Relaxed surfaces of MnCo5Ge3 (P63/mcm)

Miller indices refer to the conventional cell with roughly a = 7.0 Å, c = 5.0 Å. A slab's termination, or an adsorbate's site, needn't be the most stable one. Unless it was free, the lattice is the bulk crystal's, which may come from another functional.

A (10-10) slab (20 Co, 12 Ge and 4 Mn atoms, net moment 19.3 μB), relaxed in RPBE with the first 18 atoms held:
36
Lattice="5.1012 0 0 0 7.0644 0 0 0 24.6269" pbc="T T F"
Ge 1.275 2.091 5.748
Ge 3.826 4.973 5.748
Co 3.826 2.507 5.907
Co 1.275 4.557 5.907
Co 0 0 6.158
Co 2.551 0 6.158
Mn 0 3.532 7.855
Mn 2.551 3.532 7.855
Ge 3.826 1.14 7.953
Ge 1.275 5.925 7.953
Co 1.275 1.255 8.071
Co 3.826 5.809 8.071
Co 0 0 10.031
Co 2.551 0 10.031
Co 3.826 2.367 9.952
Co 1.275 4.697 9.952
Ge 1.275 2.333 10.119
Ge 3.826 4.732 10.119
Ge 3.826 1.202 11.974
Co 0 3.532 11.999
Co 2.551 3.532 11.999
Ge 1.275 5.862 11.974
Co 1.275 1.134 12.179
Co 3.826 5.931 12.179
Co 3.826 2.315 14.014
Co 1.275 4.749 14.014
Mn 0 0 14.229
Mn 2.551 0 14.229
Ge 1.275 2.39 14.153
Ge 3.826 4.675 14.153
Co 0 3.532 15.971
Co 2.551 3.532 15.971
Co 1.275 1.01 16.197
Co 3.826 6.055 16.197
Ge 3.826 1.44 16.312
Ge 1.275 5.624 16.312

A (10-10) slab (20 Co, 12 Ge and 4 Mn atoms, net moment 19.5 μB), relaxed in RPBE with the first 18 atoms held:
36
Lattice="5.1012 0 0 0 7.0644 0 0 0 24.6269" pbc="T T F"
Ge 3.826 1.433 5.792
Ge 1.275 5.631 5.792
Co 1.275 1.016 5.943
Co 3.826 6.048 5.943
Co 0 3.532 6.145
Co 2.551 3.532 6.145
Mn 0 0 7.914
Mn 2.551 0 7.914
Ge 1.275 2.38 7.999
Ge 3.826 4.685 7.999
Co 3.826 2.318 8.065
Co 1.275 4.746 8.065
Co 1.275 1.115 10.006
Co 3.826 5.95 10.006
Ge 3.826 1.242 10.119
Co 0 3.532 10.056
Co 2.551 3.532 10.056
Ge 1.275 5.822 10.119
Co 0 0 12.041
Co 2.551 0 12.041
Ge 1.275 2.369 11.979
Ge 3.826 4.695 11.979
Co 3.826 2.359 12.221
Co 1.275 4.705 12.221
Co 1.275 1.261 14.018
Co 3.826 5.803 14.018
Ge 3.826 1.129 14.189
Ge 1.275 5.936 14.189
Mn 0 3.532 14.282
Mn 2.551 3.532 14.282
Co 0 0 15.961
Co 2.551 0 15.961
Co 3.826 2.509 16.225
Co 1.275 4.555 16.225
Ge 1.275 2.087 16.363
Ge 3.826 4.978 16.363

A (10-10) slab with O added as an adsorbate (40 Co, 24 Ge, 8 Mn and 1 O atoms, net moment 38.8 μB), relaxed in RPBE with the first 36 atoms held:
73
Lattice="5.1012 7.0644 0 -5.1012 7.0644 0 0 0 24.6269" pbc="T T F"
Ge -3.826 5.631 5.792
Ge 1.275 5.631 5.792
Ge -1.275 8.497 5.792
Ge 3.826 8.497 5.792
Co -1.275 6.048 5.943
Co 3.826 6.048 5.943
Co -3.826 8.081 5.943
Co 1.275 8.081 5.943
Co -2.551 3.532 6.145
Co 0 3.532 6.145
Co 2.551 3.532 6.145
Co 0 10.597 6.145
Mn 0 0 7.914
Mn -2.551 7.064 7.914
Mn 0 7.064 7.914
Mn 2.551 7.064 7.914
Ge 1.275 2.38 7.999
Ge -1.275 4.685 7.999
Ge 1.275 9.444 7.999
Ge -1.275 11.749 7.999
Co -1.275 2.318 8.065
Co 1.275 4.746 8.065
Co -1.275 9.382 8.065
Co 1.275 11.811 8.065
Co -1.275 5.95 10.006
Co 3.826 5.95 10.006
Co -3.826 8.179 10.006
Co 1.275 8.179 10.006
Co -2.551 3.532 10.056
Co 0 3.532 10.056
Co 2.551 3.532 10.056
Ge -3.826 5.822 10.119
Ge 1.275 5.822 10.119
Ge -1.275 8.306 10.119
Ge 3.826 8.306 10.119
Co 0 10.597 10.056
Ge 1.274 2.359 11.991
Ge -1.275 4.718 11.996
Co -2.549 7.05 12.028
Co -0.002 7.05 12.028
Ge 1.276 9.423 11.991
Ge -1.275 11.767 11.98
Co 0.003 0.014 12.052
Co 2.547 7.078 12.052
Co -1.275 2.377 12.195
Co 1.298 4.701 12.215
Co -1.275 9.436 12.209
Co 1.252 11.766 12.215
Co 3.826 5.79 14.021
Co -3.768 8.297 14.03
Co 1.218 8.297 14.03
Co -1.275 5.836 14.051
Ge 3.826 8.176 14.147
Mn -0.003 3.524 14.215
Ge -3.815 5.923 14.197
Ge 1.264 5.923 14.197
Ge -1.275 8.194 14.156
Mn 2.554 10.588 14.215
Mn -2.552 10.588 14.303
Mn 0.002 10.588 14.303
Co 2.555 7.044 15.943
Co -0.004 14.109 15.943
Co -2.556 7.126 16.087
Co 0.006 7.126 16.087
Co -1.275 2.473 16.188
Co 1.25 4.557 16.23
Co 1.3 11.622 16.23
Ge 1.164 2.131 16.302
Ge -1.275 4.904 16.3
Ge 1.387 9.196 16.302
Co -1.275 9.527 16.331
Ge -1.275 12.018 16.361
O -1.275 7.86 17.263

A (10-10) slab with O added as an adsorbate (40 Co, 24 Ge, 8 Mn and 1 O atoms, net moment 37.2 μB), relaxed in RPBE with the first 36 atoms held:
73
Lattice="5.1012 7.0644 0 -5.1012 7.0644 0 0 0 24.6269" pbc="T T F"
Ge 1.275 2.091 5.748
Ge -1.275 4.973 5.748
Ge 1.275 9.156 5.748
Ge -1.275 12.038 5.748
Co -1.275 2.507 5.907
Co 1.275 4.557 5.907
Co -1.275 9.571 5.907
Co 1.275 11.622 5.907
Co 0 0 6.158
Co -2.551 7.064 6.158
Co 0 7.064 6.158
Co 2.551 7.064 6.158
Mn -2.551 3.532 7.855
Mn 0 3.532 7.855
Mn 2.551 3.532 7.855
Mn 0 10.597 7.855
Ge -3.826 5.925 7.953
Ge 1.275 5.925 7.953
Ge -1.275 8.204 7.953
Ge 3.826 8.204 7.953
Co -1.275 5.809 8.071
Co 3.826 5.809 8.071
Co -3.826 8.32 8.071
Co 1.275 8.32 8.071
Co 0 0 10.031
Co -1.275 2.367 9.952
Co 1.275 4.697 9.952
Co -2.551 7.064 10.031
Co 0 7.064 10.031
Co 2.551 7.064 10.031
Co -1.275 9.432 9.952
Co 1.275 11.761 9.952
Ge 1.275 2.333 10.119
Ge -1.275 4.732 10.119
Ge 1.275 9.397 10.119
Ge -1.275 11.796 10.119
Co -2.553 3.541 12.009
Co 0.003 3.541 12.009
Ge -3.826 5.846 11.988
Ge 1.276 5.846 11.988
Ge -1.275 8.286 11.985
Ge 3.826 8.285 11.972
Co -2.549 10.588 11.992
Co -0.001 10.588 11.992
Co -1.275 5.946 12.156
Co 3.826 5.966 12.155
Co -3.842 8.187 12.18
Co 1.292 8.187 12.18
Co -1.275 2.292 14.019
Co 1.302 4.711 14.035
Co -1.275 9.396 14.048
Co 1.248 11.775 14.035
Ge -1.275 4.655 14.125
Ge -1.275 11.739 14.081
Ge 1.279 2.361 14.175
Mn -2.545 7.051 14.177
Mn -0.005 7.051 14.177
Ge 1.272 9.425 14.175
Mn 2.544 7.037 14.266
Mn 0.006 14.101 14.266
Co -0.016 3.481 15.971
Co 2.567 10.545 15.971
Co 2.574 3.606 16.071
Co -0.023 10.67 16.071
Co -1.275 6.028 16.173
Co 3.826 5.952 16.248
Co -3.767 8.049 16.211
Co 1.216 8.049 16.211
Ge -3.705 5.642 16.268
Ge 1.154 5.642 16.268
Ge -1.275 8.437 16.27
Ge 3.826 8.42 16.301
O -1.275 11.406 17.272

A (10-10) slab with O added as an adsorbate (40 Co, 24 Ge, 8 Mn and 1 O atoms, net moment 42.7 μB), relaxed in RPBE with the first 36 atoms held:
73
Lattice="5.1012 7.0644 0 -5.1012 7.0644 0 0 0 24.6269" pbc="T T F"
Ge 1.275 2.091 5.748
Ge -1.275 4.973 5.748
Ge 1.275 9.156 5.748
Ge -1.275 12.038 5.748
Co -1.275 2.507 5.907
Co 1.275 4.557 5.907
Co -1.275 9.571 5.907
Co 1.275 11.622 5.907
Co 0 0 6.158
Co -2.551 7.064 6.158
Co 0 7.064 6.158
Co 2.551 7.064 6.158
Mn -2.551 3.532 7.855
Mn 0 3.532 7.855
Mn 2.551 3.532 7.855
Mn 0 10.597 7.855
Ge -3.826 5.925 7.953
Ge 1.275 5.925 7.953
Ge -1.275 8.204 7.953
Ge 3.826 8.204 7.953
Co -1.275 5.809 8.071
Co 3.826 5.809 8.071
Co -3.826 8.32 8.071
Co 1.275 8.32 8.071
Co 0 0 10.031
Co -1.275 2.367 9.952
Co 1.275 4.697 9.952
Co -2.551 7.064 10.031
Co 0 7.064 10.031
Co 2.551 7.064 10.031
Co -1.275 9.432 9.952
Co 1.275 11.761 9.952
Ge 1.275 2.333 10.119
Ge -1.275 4.732 10.119
Ge 1.275 9.397 10.119
Ge -1.275 11.796 10.119
Co 0.003 3.553 12.024
Co 2.548 3.553 12.024
Ge 1.275 5.834 12
Ge -3.826 5.874 11.967
Ge -1.275 8.248 11.96
Ge 3.826 8.248 11.96
Co -0.002 10.58 11.998
Co 2.553 10.58 11.998
Co -1.298 5.912 12.179
Co 3.849 5.912 12.179
Co -3.826 8.22 12.176
Co 1.275 8.171 12.153
Co -1.259 2.288 14.001
Co -1.292 9.352 14.001
Co 1.275 11.821 14.005
Ge -1.267 4.639 14.15
Co 1.275 4.793 14.116
Ge 1.275 9.463 14.087
Ge -1.283 11.703 14.15
Ge 1.275 2.391 14.156
Mn -5.093 7.06 14.209
Mn -2.558 7.06 14.209
Mn -0.01 7.064 14.206
Mn 2.56 7.064 14.206
Co 0.023 10.564 15.923
Co 2.528 10.564 15.923
Co 0.018 3.462 15.988
Co -2.568 10.526 15.988
Co -1.298 6.042 16.147
Co 3.848 6.042 16.147
Co -3.826 7.997 16.198
Co 1.275 8.183 16.177
Ge -3.826 5.578 16.325
Ge 1.275 5.794 16.348
Ge -1.281 8.495 16.293
Ge 3.831 8.495 16.293
O 1.275 4.098 17.26

A (10-10) slab (40 Co, 24 Ge and 8 Mn atoms, net moment 38.7 μB), relaxed in RPBE with the first 36 atoms held:
72
Lattice="5.1012 7.0644 0 -5.1012 7.0644 0 0 0 24.6269" pbc="T T F"
Ge 1.275 2.091 5.748
Ge -1.275 4.973 5.748
Ge 1.275 9.156 5.748
Ge -1.275 12.038 5.748
Co -1.275 2.507 5.907
Co 1.275 4.557 5.907
Co -1.275 9.571 5.907
Co 1.275 11.622 5.907
Co 0 0 6.158
Co -2.551 7.064 6.158
Co 0 7.064 6.158
Co 2.551 7.064 6.158
Mn -2.551 3.532 7.855
Mn 0 3.532 7.855
Mn 2.551 3.532 7.855
Mn 0 10.597 7.855
Ge -3.826 5.925 7.953
Ge 1.275 5.925 7.953
Ge -1.275 8.204 7.953
Ge 3.826 8.204 7.953
Co -1.275 5.809 8.071
Co 3.826 5.809 8.071
Co -3.826 8.32 8.071
Co 1.275 8.32 8.071
Co 0 0 10.031
Co -1.275 2.367 9.952
Co 1.275 4.697 9.952
Co -2.551 7.064 10.031
Co 0 7.064 10.031
Co 2.551 7.064 10.031
Co -1.275 9.432 9.952
Co 1.275 11.761 9.952
Ge 1.275 2.333 10.119
Ge -1.275 4.732 10.119
Ge 1.275 9.397 10.119
Ge -1.275 11.796 10.119
Co -2.552 3.539 12.002
Co 0.001 3.539 12.002
Ge -3.826 5.858 11.977
Ge 1.275 5.858 11.977
Ge -1.275 8.271 11.976
Ge 3.826 8.271 11.972
Co -2.553 10.591 12
Co 0.002 10.591 12
Co -1.275 5.936 12.177
Co 3.826 5.937 12.174
Co -3.831 8.195 12.182
Co 1.28 8.195 12.182
Co -1.275 2.317 14.013
Co 1.276 4.743 14.019
Co -1.275 9.376 14.023
Co 1.274 11.807 14.019
Ge -1.275 11.736 14.146
Ge 1.275 2.383 14.16
Ge -1.275 4.677 14.155
Mn -2.548 7.061 14.226
Mn -0.003 7.061 14.226
Mn 2.549 7.058 14.235
Ge 1.275 9.447 14.16
Mn 0.002 14.123 14.235
Co -0.003 3.526 15.975
Co -2.545 10.599 15.98
Co -0.006 10.599 15.98
Co 2.554 10.59 15.975
Co 3.826 6.035 16.202
Co -1.275 6.055 16.2
Co -3.822 8.064 16.205
Co 1.271 8.064 16.205
Ge -3.821 5.619 16.319
Ge 1.27 5.619 16.319
Ge -1.275 8.504 16.325
Ge 3.826 8.492 16.306
